Relaxed point defects in Zn2MgS3 (Cc)

Each is one defect in a periodic cell, named by the atoms that it adds and removes. Nearby atoms may have rearranged, and its site needn't be the most stable one. Unless it was free, the lattice is the bulk crystal's, which may come from another functional.

One S vacancy (Mg8S23Zn16, charge +2), relaxed in r2SCAN+rVV10:
47
Lattice="5.5624 -5.8024 -6.294 5.5624 5.8024 -6.294 7.8084 -5.8024 6.3118" pbc="T T T"
Zn 10.101 -0.964 -9.45
S 8.878 -2.801 -8.657
S 12.273 -1.038 -8.718
S 8.968 0.935 -8.674
Zn 9.189 -3.31 -6.497
Zn 9.186 1.407 -6.5
Zn 15.569 -2.9 -6.261
Mg 12.303 -1.003 -6.317
Zn 12.27 -4.84 -6.231
S 14.473 -4.798 -5.561
S 7.76 -4.736 -5.529
S 11.159 0.997 -5.535
S 7.748 2.776 -5.461
S 11.139 -2.951 -5.443
Zn 11.153 -6.77 -3.18
Zn 4.422 -2.899 -3.153
Mg 4.428 0.965 -3.163
Mg 7.846 -4.811 -3.11
Mg 14.472 -4.784 -3.15
Zn 11.138 -2.959 -3.089
Mg 11.134 1 -3.114
Zn 7.865 2.875 -3.111
S 13.381 -6.836 -2.461
Zn 7.762 -0.963 -2.536
S 3.31 -1.033 -2.376
S 9.998 -1.037 -2.414
S 10.031 -8.624 -2.309
S 10.12 -4.864 -2.306
S 6.614 -2.877 -2.301
S 13.337 -2.815 -2.344
S 6.71 1.008 -2.304
Mg 12.847 -6.796 -0.182
Zn 13.381 -10.66 -0.026
Zn 10.02 -4.831 0.03
Zn 13.379 -2.848 -0.033
Mg 3.286 -0.992 0.045
Mg 10.09 -0.998 0.033
Zn 6.711 -2.874 0.069
S 12.23 -8.826 0.838
S 9.003 -6.766 0.836
S 12.251 -4.721 0.755
S 8.905 -2.967 0.815
S 5.601 -0.96 0.798
S 12.364 -0.957 0.834
Zn 8.912 -2.965 3.147
Zn 8.926 -6.758 3.159
S 7.865 -4.847 3.959

One S vacancy (Mg8S23Zn16, charge -2), relaxed in r2SCAN+rVV10:
47
Lattice="5.5624 -5.8024 -6.294 5.5624 5.8024 -6.294 7.8084 -5.8024 6.3118" pbc="T T T"
Zn 10.028 -0.871 -9.387
S 12.247 -1.02 -8.697
S 9.17 1.19 -8.689
S 8.89 -2.799 -8.597
Zn 8.995 1.009 -6.359
Zn 12.241 -4.926 -6.276
Mg 12.22 -0.995 -6.279
Zn 5.567 2.948 -6.277
Zn 5.587 -4.822 -6.232
Zn 8.895 -2.848 -6.242
S 14.483 -4.787 -5.553
S 7.869 -0.88 -5.577
S 11.116 -3.023 -5.459
S 7.776 2.863 -5.504
S 11.109 0.966 -5.431
S 7.754 -4.692 -5.348
Zn 11.209 -6.813 -3.275
Zn 5.083 -2.462 -3.164
Zn 7.184 -1.188 -3.242
Zn 7.81 2.897 -3.154
Mg 14.644 -4.748 -3.126
Zn 11.07 -2.955 -3.099
Mg 11.006 0.836 -3.051
Mg 4.469 1.012 -3.123
Mg 7.642 -4.538 -2.793
S 13.413 -6.775 -2.451
S 10.092 -4.935 -2.36
S 9.737 -1.172 -2.413
S 10.02 -8.643 -2.35
S 13.321 -2.836 -2.321
S 3.309 -0.966 -2.34
S 6.753 1.009 -2.325
Zn 6.888 -3.326 -0.551
Zn 10.036 -8.679 -0.006
Mg 13.393 -6.81 -0.026
Zn 10.061 -4.864 -0.006
Mg 9.963 -1.074 -0.001
Mg 3.368 -0.897 0.092
S 5.715 -1.13 0.683
S 12.214 -8.758 0.785
S 8.967 -6.778 0.841
S 12.275 -4.787 0.755
S 12.278 -0.953 0.838
S 8.926 -3.053 0.893
Zn 8.934 -6.756 3.194
Zn 8.926 -2.951 3.2
S 7.811 -4.869 4.021

One S vacancy (Mg8S23Zn16, charge +1, atomic moments summing to 0.3 μB), relaxed in r2SCAN+rVV10:
47
Lattice="5.5624 -5.8024 -6.294 5.5624 5.8024 -6.294 7.8084 -5.8024 6.3118" pbc="T T T"
Zn 10.046 -0.965 -9.458
S 12.238 -1.034 -8.72
S 8.943 0.942 -8.666
S 8.858 -2.809 -8.644
Zn 9 -3.053 -6.383
Zn 9.039 1.198 -6.415
Zn 12.262 -4.85 -6.263
Mg 12.274 -1.007 -6.31
Mg 5.736 -1.008 -6.231
S 14.476 -4.761 -5.567
S 11.124 1 -5.552
S 7.758 -4.762 -5.544
S 11.094 -2.963 -5.474
S 7.745 2.804 -5.47
Mg 14.443 -4.813 -3.152
Zn 4.43 -2.914 -3.159
Mg 4.425 0.978 -3.166
Zn 11.178 -6.768 -3.098
Mg 7.818 -4.81 -3.125
Zn 11.13 -2.951 -3.119
Mg 11.128 0.996 -3.129
Zn 7.827 2.873 -3.121
Zn 7.757 -0.958 -2.928
S 3.314 -1.034 -2.386
S 9.978 -1.037 -2.446
S 10.006 -8.628 -2.323
S 13.385 -6.841 -2.348
S 10.096 -4.855 -2.31
S 6.628 -2.845 -2.323
S 13.323 -2.821 -2.333
S 6.714 0.979 -2.327
Zn 13.354 -10.64 0.008
Zn 10.057 -8.655 0.017
Zn 10.075 -4.867 0.029
Zn 6.7 -2.876 0.039
Zn 13.349 -2.878 0
Mg 3.34 -0.995 0.032
Mg 10.024 -0.996 0
S 12.3 -4.812 0.741
S 12.266 -8.751 0.826
S 8.982 -6.762 0.835
S 8.902 -2.996 0.813
S 5.638 -0.964 0.845
S 12.313 -0.961 0.817
Zn 8.92 -6.76 3.169
Zn 8.892 -2.935 3.151
S 7.854 -4.847 3.971

One Mg vacancy (Mg7S24Zn16, charge -2), relaxed in r2SCAN+rVV10:
47
Lattice="5.5624 -5.8024 -6.294 5.5624 5.8024 -6.294 7.8084 -5.8024 6.3118" pbc="T T T"
Zn 9.994 -0.967 -9.432
S 12.228 -1.031 -8.7
S 8.889 -2.862 -8.644
S 8.966 0.965 -8.614
Zn 5.532 -4.755 -6.253
Zn 12.271 -4.845 -6.277
Zn 8.86 -2.8 -6.278
Mg 12.255 -0.991 -6.276
Zn 8.871 0.875 -6.249
S 7.787 -4.772 -5.563
S 14.473 -4.76 -5.519
S 11.105 -2.978 -5.476
S 7.765 -0.965 -5.506
S 11.124 1.037 -5.549
S 7.772 2.825 -5.484
Zn 4.449 -2.95 -3.253
Mg 7.801 -4.804 -3.15
Zn 7.808 -0.961 -3.232
Mg 4.466 0.964 -3.249
Zn 14.448 -8.658 -3.102
Zn 11.248 -6.772 -3.088
Mg 14.448 -4.893 -3.069
Zn 11.159 -2.937 -3.118
Mg 11.153 1 -3.124
Zn 7.808 2.861 -3.143
S 3.34 -1.043 -2.414
S 10.016 -1.028 -2.391
S 9.994 -8.63 -2.312
S 13.358 -6.854 -2.283
S 10.083 -4.85 -2.329
S 6.654 -2.824 -2.342
S 13.355 -2.83 -2.313
S 6.744 0.952 -2.323
Zn 10.142 -4.839 0.049
Zn 6.706 -2.869 -0.005
Mg 3.341 -0.993 -0.003
Mg 10.03 -0.988 0.035
Zn 10.136 -8.668 0.068
Zn 13.32 -2.942 0.068
S 12.308 -4.866 0.696
S 12.297 -8.674 0.784
S 8.976 -6.756 0.825
S 8.896 -2.987 0.817
S 5.631 -0.964 0.827
S 12.327 -0.949 0.832
Zn 8.936 -6.761 3.169
S 7.876 -4.844 3.983

One Mg vacancy (Mg7S24Zn16, charge -1, atomic moments summing to 0.7 μB), relaxed in r2SCAN+rVV10:
47
Lattice="5.5624 -5.8024 -6.294 5.5624 5.8024 -6.294 7.8084 -5.8024 6.3118" pbc="T T T"
Zn 10.003 -0.967 -9.44
S 8.904 -2.869 -8.652
S 12.227 -1.033 -8.702
S 8.983 0.972 -8.631
Zn 12.268 -4.847 -6.278
Zn 8.872 -2.824 -6.288
Mg 12.261 -0.996 -6.281
Zn 8.893 0.914 -6.272
Zn 5.535 -4.768 -6.25
S 7.789 -4.771 -5.561
S 11.13 1.034 -5.554
S 14.465 -4.764 -5.506
S 11.103 -2.982 -5.482
S 7.797 -0.955 -5.537
S 7.771 2.824 -5.481
Zn 4.454 -2.93 -3.259
Mg 4.468 0.948 -3.27
Zn 7.776 -0.961 -3.23
Zn 14.481 -8.718 -3.075
Mg 7.793 -4.806 -3.147
Mg 14.471 -4.834 -3.055
Zn 11.144 -2.934 -3.13
Mg 11.143 0.991 -3.129
Zn 7.797 2.862 -3.141
Zn 11.183 -6.77 -3.042
S 3.347 -1.044 -2.407
S 9.986 -1.033 -2.412
S 9.985 -8.642 -2.299
S 13.364 -6.86 -2.325
S 10.076 -4.837 -2.306
S 6.649 -2.818 -2.34
S 13.335 -2.812 -2.314
S 6.737 0.946 -2.328
Zn 6.7 -2.869 0.004
Mg 3.348 -0.993 0.012
Mg 10.022 -0.984 0.024
Zn 10.13 -8.672 0.082
Zn 10.14 -4.836 0.074
Zn 13.324 -2.929 0.061
S 12.329 -4.881 0.657
S 12.311 -8.665 0.759
S 8.982 -6.754 0.834
S 8.887 -2.978 0.846
S 12.316 -0.951 0.827
S 5.652 -0.963 0.87
Zn 8.943 -6.763 3.173
S 7.867 -4.857 3.989

One Zn vacancy (Mg8S24Zn15, charge -2), relaxed in r2SCAN+rVV10:
47
Lattice="5.5624 -5.8024 -6.294 5.5624 5.8024 -6.294 7.8084 -5.8024 6.3118" pbc="T T T"
Zn 9.967 -0.898 -9.395
S 12.223 -1.027 -8.702
S 8.894 -2.854 -8.631
S 9 1.003 -8.636
Zn 8.906 0.924 -6.373
Zn 12.256 -4.849 -6.28
Zn 8.88 -2.884 -6.287
Mg 5.54 -1.061 -6.27
Mg 12.244 -0.979 -6.289
Zn 5.574 2.931 -6.297
S 7.78 -4.797 -5.556
S 14.463 -4.759 -5.553
S 11.1 -2.973 -5.473
S 11.126 1.042 -5.55
S 7.772 2.809 -5.488
S 7.85 -0.968 -5.45
Zn 7.775 2.878 -3.152
Zn 14.497 -8.729 -3.102
Zn 11.158 -6.753 -3.136
Mg 7.742 -4.75 -3.127
Mg 14.577 -4.787 -3.113
Zn 11.152 -2.924 -3.119
Zn 7.795 -1.019 -3.084
Mg 4.415 0.899 -3.128
Mg 11.15 1.017 -3.146
S 9.979 -8.616 -2.35
S 13.37 -6.806 -2.403
S 3.353 -1.098 -2.446
S 10.043 -1.005 -2.392
S 10.074 -4.839 -2.327
S 6.642 -2.81 -2.329
S 13.343 -2.821 -2.333
S 6.738 0.964 -2.326
Zn 6.713 -2.868 -0.068
Mg 3.337 -1.009 -0.091
Zn 13.343 -10.583 0.035
Zn 10.117 -8.67 0.013
Zn 10.042 -4.851 0.025
Mg 10.041 -0.981 0.028
S 12.256 -4.779 0.744
S 12.222 -8.791 0.84
S 8.965 -6.767 0.816
S 8.904 -2.972 0.841
S 5.623 -0.961 0.824
S 12.324 -0.967 0.838
Zn 9.019 -6.74 3.198
S 7.864 -4.843 3.967

One Zn vacancy (Mg8S24Zn15, charge -1, atomic moments summing to 0.7 μB), relaxed in r2SCAN+rVV10:
47
Lattice="5.5624 -5.8024 -6.294 5.5624 5.8024 -6.294 7.8084 -5.8024 6.3118" pbc="T T T"
Zn 9.97 -0.903 -9.392
S 12.223 -1.032 -8.7
S 9.03 1.028 -8.662
S 8.884 -2.846 -8.634
Zn 8.91 0.945 -6.386
Zn 5.562 -4.841 -6.264
Zn 12.252 -4.844 -6.278
Zn 8.885 -2.881 -6.292
Mg 5.564 -1.007 -6.259
Mg 12.236 -0.984 -6.286
Zn 5.578 2.928 -6.295
S 7.792 -4.806 -5.572
S 11.119 1.043 -5.552
S 14.455 -4.773 -5.534
S 11.097 -2.976 -5.471
S 7.866 -0.956 -5.461
S 7.778 2.809 -5.484
Zn 11.153 -6.75 -3.136
Mg 7.756 -4.782 -3.143
Mg 14.577 -4.792 -3.092
Zn 11.156 -2.925 -3.121
Zn 7.805 -0.991 -3.103
Mg 4.42 0.919 -3.128
Mg 11.142 1.013 -3.141
Zn 7.777 2.879 -3.142
S 3.376 -1.114 -2.484
S 13.361 -6.817 -2.392
S 10.039 -1.013 -2.393
S 9.989 -8.613 -2.321
S 10.077 -4.837 -2.326
S 6.676 -2.809 -2.333
S 13.35 -2.816 -2.327
S 6.743 0.964 -2.325
Mg 3.341 -1.027 -0.108
Zn 10.045 -8.672 0.043
Zn 10.036 -4.845 0.02
Zn 6.678 -2.864 -0.042
Mg 10.033 -0.988 0.026
S 12.244 -4.766 0.748
S 12.222 -8.8 0.78
S 8.96 -6.754 0.833
S 8.877 -2.977 0.831
S 5.617 -0.957 0.822
S 12.318 -0.978 0.843
Zn 9.019 -6.744 3.213
Zn 8.929 -2.924 3.188
S 7.861 -4.836 3.985

One interstitial S atom (Mg8S25Zn16, charge -2), loosely relaxed in r2SCAN+rVV10:
49
Lattice="5.5624 -5.8024 -6.294 5.5624 5.8024 -6.294 7.8084 -5.8024 6.3118" pbc="T T T"
Zn 10.047 -0.955 -9.435
S 12.298 -1.182 -8.898
S 8.894 -2.833 -8.64
S 9.077 0.969 -8.552
Mg 12.566 -1.316 -6.494
Zn 5.642 -4.818 -6.265
Zn 12.321 -4.835 -6.281
Zn 8.865 -2.95 -6.307
Mg 5.623 -0.867 -6.269
Zn 9.204 0.921 -6.191
S 7.073 2.786 -6.024
S 7.86 -4.921 -5.574
S 11.073 -3.001 -5.588
S 7.929 -0.966 -5.502
S 14.488 -4.611 -5.428
S 4.718 -2.91 -5.273
S 9.535 2.469 -4.56
Zn 7.449 2.701 -3.733
Zn 10.965 -2.848 -3.276
Mg 11.139 1.208 -3.266
Mg 7.789 -4.865 -3.162
Zn 7.827 -0.925 -3.178
Zn 14.509 -8.657 -3.108
Mg 4.39 0.921 -3.117
Zn 11.237 -6.762 -3.041
Mg 14.559 -4.635 -2.988
Zn 4.582 -2.897 -2.97
S 13.111 -2.741 -2.485
S 10.022 -0.884 -2.451
S 13.491 -6.702 -2.363
S 6.701 0.945 -2.371
S 10.064 -4.804 -2.335
S 6.791 -2.822 -2.278
S 3.329 -1.076 -2.256
S 10.366 -8.499 -1.854
Zn 12.768 -2.741 -0.169
Zn 9.909 -4.852 0.014
Mg 9.889 -0.808 -0.036
Zn 6.759 -2.939 0.08
Mg 3.352 -1.386 0.227
Zn 10.342 -8.584 0.345
S 6.068 -5.098 0.551
S 12.075 -4.79 0.772
S 8.968 -2.88 0.845
S 5.784 -0.926 0.846
S 12.12 -0.775 0.837
S 9.075 -6.774 0.988
Zn 8.908 -6.712 3.304
S 7.878 -4.759 4.007

One interstitial S atom (Mg8S25Zn16, charge -1, atomic moments summing to 0.7 μB), relaxed in r2SCAN+rVV10:
49
Lattice="5.5624 -5.8024 -6.294 5.5624 5.8024 -6.294 7.8084 -5.8024 6.3118" pbc="T T T"
Zn 9.984 -0.926 -9.433
S 12.22 -1.101 -8.823
S 8.896 -2.84 -8.647
S 9.051 0.99 -8.55
Mg 12.383 -1.168 -6.418
Zn 5.62 -4.851 -6.288
Zn 12.293 -4.804 -6.32
Zn 8.864 -2.91 -6.314
Mg 5.609 -0.949 -6.309
Zn 9.019 1.052 -6.103
S 7.266 2.734 -5.919
S 7.842 -4.88 -5.584
S 11.064 -2.992 -5.558
S 14.488 -4.663 -5.539
S 7.903 -0.946 -5.486
S 9.431 2.684 -4.085
Zn 7.274 2.745 -3.555
Mg 11.193 1.097 -3.265
Mg 7.797 -4.857 -3.182
Zn 11.005 -2.87 -3.244
Zn 7.819 -0.937 -3.172
Zn 11.386 -6.626 -3.114
Mg 14.612 -4.648 -3.11
Mg 4.332 0.891 -3.123
Zn 4.577 -2.923 -3.012
S 13.181 -2.787 -2.484
S 10.024 -0.919 -2.45
S 13.601 -6.693 -2.402
S 10.082 -4.827 -2.359
S 6.627 0.895 -2.363
S 6.781 -2.833 -2.304
S 3.333 -1.115 -2.246
S 10.748 -8.485 -1.922
Zn 12.914 -2.859 -0.188
Zn 9.957 -4.87 -0.018
Zn 6.767 -2.891 0.032
Mg 9.957 -0.888 -0.037
Zn 10.217 -8.609 0.259
Mg 3.387 -1.277 0.276
S 5.823 -4.933 0.571
S 12.12 -4.833 0.756
S 8.957 -2.935 0.815
S 5.789 -0.913 0.822
S 12.207 -0.891 0.814
S 9.001 -6.77 0.903
S 12.43 -8.759 0.988
Zn 8.955 -2.904 3.162
Zn 8.963 -6.76 3.254
S 7.929 -4.831 3.978

One interstitial Mg atom (Mg9S24Zn16, charge +2), loosely relaxed in r2SCAN+rVV10:
49
Lattice="5.5624 -5.8024 -6.294 5.5624 5.8024 -6.294 7.8084 -5.8024 6.3118" pbc="T T T"
Zn 10.026 -0.945 -9.456
S 12.233 -1.024 -8.776
S 8.924 -2.812 -8.612
S 8.984 0.957 -8.618
Mg 12.179 -1.157 -6.419
Zn 12.264 -4.855 -6.285
Zn 8.91 -2.878 -6.277
Zn 15.624 -2.943 -6.298
Mg 5.596 -0.991 -6.268
Zn 8.838 0.94 -6.32
Zn 5.604 2.927 -6.272
Zn 5.556 -4.835 -6.163
S 7.766 -4.767 -5.59
S 14.459 -4.758 -5.526
S 11.089 -3.03 -5.459
S 7.881 -0.969 -5.466
S 11.178 1.001 -5.527
S 7.801 2.816 -5.486
Mg 7.809 -4.806 -3.176
Zn 7.775 2.86 -3.157
Zn 11.166 -6.758 -3.134
Mg 14.508 -4.799 -3.114
Zn 4.441 -2.935 -3.143
Zn 11.158 -2.926 -3.136
Zn 7.783 -0.953 -3.139
Mg 4.479 0.997 -3.126
Zn 14.571 -8.588 -2.999
Mg 10.935 0.992 -3.025
S 13.348 -6.792 -2.369
S 10.094 -4.842 -2.362
S 6.644 -2.835 -2.381
S 9.975 -1.082 -2.377
S 3.36 -1.026 -2.4
S 9.957 -8.567 -2.305
S 13.329 -2.85 -2.294
S 6.758 0.958 -2.313
Zn 10.206 -4.844 -0.091
Zn 6.628 -2.763 -0.103
Mg 3.345 -0.985 0.014
Mg 10.061 -0.923 0.01
S 12.215 -8.76 0.827
S 8.962 -6.747 0.829
S 12.296 -4.769 0.776
S 8.921 -2.943 0.818
S 5.63 -0.951 0.835
S 12.323 -0.971 0.819
Mg 7.83 -4.837 1.609
Zn 8.99 -6.876 3.301
S 7.83 -4.823 3.967

One interstitial Zn atom (Mg8S24Zn17, charge +1, atomic moments summing to 0.6 μB), relaxed in r2SCAN+rVV10:
49
Lattice="5.5624 -5.8024 -6.294 5.5624 5.8024 -6.294 7.8084 -5.8024 6.3118" pbc="T T T"
Zn 10.058 -0.972 -9.433
Zn 13.449 -2.849 -9.306
S 8.899 -2.835 -8.659
S 12.251 -1.006 -8.682
S 9.014 0.958 -8.645
Zn 9.075 0.933 -6.358
Zn 5.596 -4.844 -6.305
Zn 9.025 -2.971 -6.344
Mg 12.283 -0.998 -6.266
Zn 12.339 -4.837 -6.11
S 7.796 -4.766 -5.562
S 14.551 -4.772 -5.508
S 7.959 -1.019 -5.508
S 7.833 2.835 -5.475
S 11.158 -2.973 -5.441
Zn 6.697 0.906 -4.677
Mg 7.817 -4.799 -3.153
Zn 11.176 -6.765 -3.116
Mg 14.525 -4.821 -3.107
Zn 4.499 -2.923 -3.147
Zn 11.155 -2.935 -3.106
Zn 7.865 -1.019 -3.062
Mg 4.414 0.958 -3.131
Mg 11.182 0.989 -3.121
S 13.385 -6.837 -2.401
S 10.094 -4.852 -2.352
S 3.339 -1.06 -2.401
S 10.052 -1.024 -2.381
S 10.061 -8.634 -2.287
S 6.673 -2.831 -2.314
S 13.367 -2.833 -2.344
S 6.783 0.985 -2.212
Mg 13.374 -6.858 -0.012
Zn 9.926 -4.831 -0.042
Zn 6.721 -2.841 0.024
Zn 13.348 -2.812 -0.048
Mg 10.065 -0.998 0.034
Mg 3.403 -0.933 -0.004
Zn 10.071 -8.664 0.054
S 12.181 -4.756 0.689
S 12.265 -8.8 0.84
S 8.996 -6.766 0.839
S 5.633 -4.758 0.761
S 8.896 -2.959 0.828
S 5.655 -0.953 0.848
S 12.354 -0.95 0.844
Zn 8.945 -6.757 3.167
Zn 8.935 -2.937 3.161
S 7.901 -4.846 3.979

S in place of one Mg atom (Mg7S25Zn16, charge +2), loosely relaxed in r2SCAN+rVV10:
48
Lattice="5.5624 -5.8024 -6.294 5.5624 5.8024 -6.294 7.8084 -5.8024 6.3118" pbc="T T T"
Zn 10.071 -0.962 -9.436
S 8.926 -2.849 -8.668
S 12.254 -1.029 -8.706
S 9.004 0.961 -8.666
Zn 5.692 3.029 -6.36
Zn 5.624 -4.888 -6.304
Zn 12.262 -4.848 -6.275
Zn 8.953 -2.907 -6.32
Zn 15.478 -2.881 -6.293
Mg 12.23 -1 -6.296
Zn 8.998 1.017 -6.336
S 7.797 -4.761 -5.566
S 14.46 -4.801 -5.491
S 11.119 -2.993 -5.477
S 8.008 -0.928 -5.501
S 7.802 2.816 -5.484
Mg 7.763 -4.789 -3.151
Zn 11.127 -2.906 -3.153
Mg 11.124 0.983 -3.162
Zn 10.944 -6.759 -3.111
Mg 14.53 -4.741 -3.089
Zn 4.477 -2.894 -3.109
Zn 7.823 -0.95 -3.142
Mg 4.504 0.933 -3.132
Zn 7.776 2.869 -3.139
S 3.322 -1.029 -2.4
S 10.012 -1.028 -2.407
S 9.97 -8.663 -2.312
S 10.058 -4.805 -2.316
S 6.66 -2.792 -2.335
S 13.32 -2.818 -2.335
S 6.763 0.948 -2.323
S 13.29 -6.821 -2.13
S 13.299 -6.747 -0.013
Zn 9.893 -4.874 -0.024
Zn 6.715 -2.867 0.005
Mg 3.396 -0.984 0.029
Mg 10.045 -0.984 0.001
S 12.269 -4.876 0.617
S 5.605 -4.753 0.729
S 12.15 -8.813 0.796
S 12.333 -0.982 0.834
S 8.952 -6.769 0.854
S 8.92 -2.961 0.879
S 5.693 -0.967 0.897
Zn 8.931 -6.763 3.182
Zn 9.022 -3.089 3.194
S 7.839 -4.861 3.989

S in place of one Mg atom (Mg7S25Zn16, charge +4), loosely relaxed in r2SCAN+rVV10:
48
Lattice="5.5624 -5.8024 -6.294 5.5624 5.8024 -6.294 7.8084 -5.8024 6.3118" pbc="T T T"
Zn 10.115 -0.949 -9.458
S 8.951 -2.845 -8.73
S 12.269 -1.029 -8.706
S 8.984 0.953 -8.712
Zn 5.724 -4.95 -6.378
Zn 8.97 -3.035 -6.432
Zn 15.357 -2.837 -6.357
Zn 8.916 1.094 -6.417
Zn 5.773 3.264 -6.424
S 5.587 -1.034 -6.289
Mg 12.201 -0.993 -6.301
Zn 12.278 -4.811 -6.227
S 7.604 -1.008 -5.597
S 11.045 1.012 -5.58
S 7.821 -4.786 -5.547
S 14.501 -4.769 -5.492
S 11.062 -2.964 -5.484
S 7.782 2.837 -5.471
Zn 11.082 -2.893 -3.169
Mg 11.1 0.976 -3.179
Zn 10.973 -6.757 -3.073
Mg 7.803 -4.811 -3.135
Mg 14.501 -4.719 -3.089
Mg 4.521 0.902 -3.097
Zn 7.791 2.88 -3.125
Zn 7.717 -0.945 -2.964
Zn 4.491 -2.874 -2.87
S 9.942 -1.023 -2.487
S 3.301 -1.024 -2.36
S 9.993 -8.659 -2.318
S 10.098 -4.808 -2.297
S 6.675 -2.846 -2.266
S 13.273 -2.813 -2.338
S 6.753 0.991 -2.277
S 13.383 -6.892 -2.07
Zn 9.775 -4.889 -0.064
Mg 10.01 -0.972 -0.068
Zn 6.705 -2.913 0.087
Mg 3.474 -0.988 0.081
S 12.469 -5.126 0.597
S 12.451 -8.517 0.712
S 12.29 -0.895 0.813
S 8.939 -6.766 0.875
S 8.939 -2.963 0.864
S 5.77 -0.962 0.951
Zn 8.914 -6.785 3.194
Zn 9.062 -3.157 3.155
S 7.823 -4.871 3.957

S in place of one Mg atom (Mg7S25Zn16, charge -2), relaxed in r2SCAN+rVV10:
48
Lattice="5.5624 -5.8024 -6.294 5.5624 5.8024 -6.294 7.8084 -5.8024 6.3118" pbc="T T T"
Zn 10.037 -1.011 -9.46
S 12.264 -1.08 -8.712
S 8.917 -2.868 -8.61
S 9.008 0.929 -8.637
Zn 12.398 -4.89 -6.258
Zn 5.549 -4.771 -6.28
Zn 8.916 -2.816 -6.278
Mg 12.175 -1.1 -6.302
Zn 8.961 0.877 -6.275
Zn 5.88 2.866 -6.302
Zn 15.717 -3.029 -6.247
S 7.788 -4.746 -5.604
S 5.387 0.68 -5.611
S 11.168 0.966 -5.554
S 14.596 -4.947 -5.522
S 7.89 -0.958 -5.471
S 8.058 2.907 -5.484
S 11.135 -3.082 -5.441
Zn 4.458 -2.975 -3.291
Mg 4.542 0.976 -3.303
Mg 7.757 -4.837 -3.211
Zn 7.855 -0.976 -3.189
Zn 7.88 2.832 -3.15
Zn 11.271 -6.864 -3.109
Mg 14.492 -4.977 -3.081
Zn 11.176 -3.027 -3.085
Mg 11.179 0.902 -3.131
S 3.374 -1.032 -2.505
S 10.03 -4.958 -2.407
S 6.645 -2.844 -2.376
S 10.062 -1.124 -2.352
S 10.051 -8.716 -2.315
S 13.376 -6.923 -2.303
S 13.401 -2.909 -2.331
S 6.807 0.944 -2.293
Zn 9.582 -5.029 -0.136
Zn 6.537 -2.847 -0.051
Mg 3.414 -0.874 -0.099
Mg 10.174 -1.255 0.078
S 12.305 -8.697 0.75
S 8.871 -6.981 0.804
S 8.653 -3.01 0.803
S 12.495 -0.997 0.813
S 5.63 -0.925 0.821
S 11.343 -4.109 0.854
Zn 8.951 -6.817 3.142
Zn 8.899 -2.932 3.175
S 7.9 -4.915 3.962

S in place of one Mg atom (Mg7S25Zn16, charge +1, atomic moments summing to 0.7 μB), loosely relaxed in r2SCAN+rVV10:
48
Lattice="5.5624 -5.8024 -6.294 5.5624 5.8024 -6.294 7.8084 -5.8024 6.3118" pbc="T T T"
Zn 10.056 -0.979 -9.41
S 8.919 -2.883 -8.67
S 12.251 -1.052 -8.689
S 8.987 0.918 -8.58
Zn 5.7 3.036 -6.365
Zn 12.262 -4.872 -6.29
Zn 8.955 -2.952 -6.302
Mg 12.243 -1.019 -6.276
Zn 5.583 -4.857 -6.248
Zn 8.97 0.89 -6.245
S 7.794 -4.815 -5.567
S 14.455 -4.794 -5.534
S 11.14 -3.019 -5.477
S 11.173 1.022 -5.529
S 7.808 2.774 -5.477
S 8.038 -1.042 -5.41
Mg 7.739 -4.806 -3.161
Zn 11.142 -2.903 -3.152
Mg 4.5 0.905 -3.186
Zn 10.95 -6.746 -3.143
Mg 14.571 -4.681 -3.147
Zn 4.472 -2.962 -3.114
Zn 7.84 -0.993 -3.112
Mg 11.13 0.99 -3.126
Zn 7.789 2.852 -3.13
S 13.246 -6.672 -2.359
S 13.346 -2.775 -2.352
S 3.333 -1.051 -2.419
S 10.038 -1.033 -2.364
S 9.981 -8.644 -2.298
S 10.03 -4.792 -2.334
S 6.656 -2.825 -2.295
S 6.752 0.929 -2.339
S 13.326 -6.408 -0.242
Zn 10.04 -8.695 0.039
Zn 9.842 -4.852 -0.037
Zn 6.698 -2.885 0.032
Mg 3.368 -1.025 0.002
Mg 10.064 -0.983 0.036
S 12.216 -4.766 0.532
S 8.972 -6.777 0.845
S 12.177 -8.891 0.89
S 8.901 -2.941 0.899
S 5.649 -0.976 0.854
S 12.344 -1.01 0.86
Zn 8.941 -6.698 3.175
Zn 8.974 -2.996 3.234
S 7.844 -4.82 4.022

S in place of one Mg atom (Mg7S25Zn16, charge +3, atomic moments summing to 0.7 μB), loosely relaxed in r2SCAN+rVV10:
48
Lattice="5.5624 -5.8024 -6.294 5.5624 5.8024 -6.294 7.8084 -5.8024 6.3118" pbc="T T T"
Zn 10.074 -0.953 -9.438
S 8.929 -2.847 -8.692
S 12.242 -1.03 -8.707
S 8.998 0.978 -8.69
Zn 5.689 -4.921 -6.365
Zn 8.991 -2.945 -6.354
Zn 8.984 1.045 -6.356
Zn 5.755 3.174 -6.403
Zn 12.303 -4.85 -6.27
Zn 15.404 -2.851 -6.327
Mg 12.2 -0.999 -6.299
S 7.803 -4.751 -5.558
S 11.148 1.06 -5.58
S 14.498 -4.793 -5.477
S 11.13 -3.007 -5.474
S 7.794 2.828 -5.477
S 8.144 -0.952 -5.442
Zn 11.107 -2.922 -3.154
Mg 11.108 0.988 -3.178
Zn 10.933 -6.76 -3.107
Mg 7.757 -4.799 -3.144
Mg 14.504 -4.772 -3.066
Zn 7.829 -0.949 -3.105
Mg 4.513 0.918 -3.111
Zn 7.764 2.874 -3.131
Zn 4.488 -2.85 -2.952
S 3.285 -1.01 -2.378
S 10.024 -1.03 -2.416
S 9.955 -8.667 -2.32
S 10.046 -4.81 -2.312
S 6.678 -2.795 -2.313
S 13.298 -2.841 -2.331
S 6.77 0.947 -2.316
S 13.227 -6.888 -2.131
S 13.205 -6.844 -0.014
Zn 9.843 -4.898 -0.038
Zn 6.736 -2.854 0.036
Mg 10.035 -0.985 -0.014
Mg 3.422 -0.973 0.057
S 12.279 -5.077 0.592
S 12.235 -8.581 0.695
S 12.32 -0.927 0.827
S 8.914 -6.771 0.864
S 8.939 -2.967 0.879
S 5.718 -0.955 0.907
Zn 8.898 -6.786 3.18
Zn 9.025 -3.105 3.187
S 7.825 -4.866 3.963
